Relaxed structures: P-3m1 Cs2PtC2(10-10) on F-43m ZnS(110)

2 cells of Cs2PtC2(10-10) on 3 of ZnS(110), with [0001] along [001]; the film is strained by +3.3% and +1.0% in the plane and −1.8% along its normal. The learned potential PET-MAD placed the film on the substrate, for up to three pairs of terminations. DFT then relaxed up to 6 Å on each side of the interface, with the rest of the substrate held and the rest of the film rigid, and the same atoms of each slab alone.

The interface (20 C, 20 Cs, 10 Pt, 30 S and 30 Zn atoms), relaxed in r2SCAN+rVV10:
110
Lattice="0 5.3705 0 -11.3925 0 0 0 0 56" pbc="T T F"
S -7.597 4.121 6.936
S -3.799 4.121 6.936
S -0.002 4.121 6.936
Zn -9.497 3.067 7.501
Zn -5.699 3.067 7.501
Zn -1.902 3.067 7.501
Zn -11.391 5.366 8.876
Zn -7.593 5.366 8.876
Zn -3.796 5.366 8.876
S -9.493 1.343 8.977
S -5.695 1.343 8.977
S -1.898 1.343 8.977
S -11.391 4.047 10.835
S -7.594 4.047 10.835
S -3.796 4.047 10.835
Zn -9.493 2.696 10.884
Zn -5.695 2.696 10.884
Zn -1.898 2.696 10.884
Zn -7.595 0 12.754
Zn -3.797 0 12.754
Zn 0 0 12.754
S -9.494 1.343 12.754
S -5.696 1.343 12.754
S -1.899 1.343 12.754
Zn -9.494 2.685 14.653
Zn -5.696 2.685 14.653
Zn -1.899 2.685 14.653
S -7.595 4.028 14.653
S -3.797 4.028 14.653
S 0 4.028 14.653
Zn -7.595 0 16.552
Zn -3.797 0 16.552
Zn 0 0 16.552
S -9.494 1.343 16.552
S -5.696 1.343 16.552
S -1.899 1.343 16.552
Zn -9.494 2.685 18.451
Zn -5.696 2.685 18.451
Zn -1.899 2.685 18.451
S -7.595 4.028 18.451
S -3.797 4.028 18.451
S 0 4.028 18.451
Zn -7.596 0.023 20.311
Zn -3.795 0.01 20.331
Zn -0.004 0.009 20.333
S -9.5 1.366 20.374
S -5.693 1.366 20.373
S -1.9 1.367 20.38
S -7.598 4.036 22.222
Zn -9.5 2.683 22.331
Zn -5.696 2.685 22.33
Zn -1.9 2.679 22.338
S -3.8 4.038 22.26
S -0.002 4.038 22.263
Zn -7.594 0.426 23.643
Zn -11.354 0.364 23.79
Zn -3.846 0.372 23.774
S -1.904 1.401 24.278
S -9.473 1.466 24.301
S -5.722 1.474 24.304
Cs -7.67 3.685 26.75
Cs -1.982 3.852 26.858
C -10.518 0.183 28.262
C -4.832 0.177 28.273
Pt -10.518 2.225 28.279
Pt -4.833 2.219 28.289
C -10.512 4.273 28.276
C -4.839 4.268 28.287
Cs -7.674 0.856 29.906
Cs -1.974 0.925 29.923
Cs -10.509 3.806 31.504
Cs -4.818 3.803 31.508
C -7.574 0.342 33.109
C -1.877 0.342 33.109
Pt -7.626 2.395 33.104
Pt -1.93 2.395 33.104
C -7.677 4.442 33.101
C -1.981 4.442 33.101
Cs -10.444 0.935 34.693
Cs -4.748 0.935 34.693
Cs -7.64 3.842 36.312
Cs -1.944 3.842 36.312
C -10.422 0.342 37.903
C -4.726 0.342 37.903
Pt -10.474 2.395 37.898
Pt -4.778 2.395 37.898
C -10.525 4.442 37.894
C -4.829 4.442 37.894
Cs -7.596 0.935 39.486
Cs -1.9 0.935 39.486
Cs -10.488 3.842 41.105
Cs -4.792 3.842 41.105
C -7.574 0.342 42.696
C -1.877 0.342 42.696
Pt -7.626 2.395 42.691
Pt -1.93 2.395 42.691
C -7.677 4.442 42.687
C -1.981 4.442 42.687
Cs -10.444 0.935 44.28
Cs -4.748 0.935 44.28
Cs -7.59 3.841 45.843
Cs -1.894 3.841 45.843
C -10.443 0.649 47.462
C -4.747 0.649 47.462
Pt -10.445 2.702 47.473
Pt -4.749 2.702 47.473
C -10.444 4.742 47.473
C -4.747 4.742 47.473
Cs -7.588 0.871 48.994
Cs -1.892 0.871 48.994

The strained slab of P-3m1 Cs2PtC2(10-10) alone (20 C, 20 Cs and 10 Pt atoms), relaxed in r2SCAN+rVV10:
50
Lattice="0 5.3705 0 -11.3925 0 0 0 0 35.84" pbc="T T F"
Cs -7.685 3.828 6.852
Cs -1.989 3.828 6.852
C -10.533 0.046 8.308
C -4.836 0.045 8.307
Pt -10.532 2.091 8.319
Pt -4.836 2.091 8.319
C -10.533 4.137 8.32
C -4.837 4.136 8.319
Cs -7.68 0.901 9.964
Cs -1.984 0.898 9.964
Cs -10.519 3.807 11.531
Cs -4.823 3.809 11.531
C -7.58 0.361 13.134
C -1.883 0.361 13.134
Pt -7.632 2.414 13.129
Pt -1.936 2.414 13.129
C -7.683 4.461 13.125
C -1.987 4.461 13.125
Cs -10.45 0.954 14.717
Cs -4.754 0.954 14.717
Cs -7.646 3.861 16.336
Cs -1.95 3.861 16.336
C -10.428 0.361 17.927
C -4.732 0.361 17.927
Pt -10.48 2.414 17.922
Pt -4.784 2.414 17.922
C -10.531 4.461 17.918
C -4.835 4.461 17.918
Cs -7.602 0.954 19.511
Cs -1.906 0.954 19.511
Cs -10.495 3.861 21.129
Cs -4.798 3.861 21.129
C -7.58 0.361 22.72
C -1.883 0.361 22.72
Pt -7.632 2.414 22.715
Pt -1.936 2.414 22.715
C -7.683 4.461 22.712
C -1.987 4.461 22.712
Cs -10.45 0.954 24.304
Cs -4.754 0.954 24.304
Cs -7.596 3.86 25.867
Cs -1.9 3.86 25.867
C -10.449 0.668 27.486
C -4.753 0.668 27.486
Pt -10.451 2.72 27.497
Pt -4.755 2.72 27.497
C -10.45 4.761 27.498
C -4.753 4.761 27.498
Cs -7.594 0.89 29.018
Cs -1.898 0.89 29.018
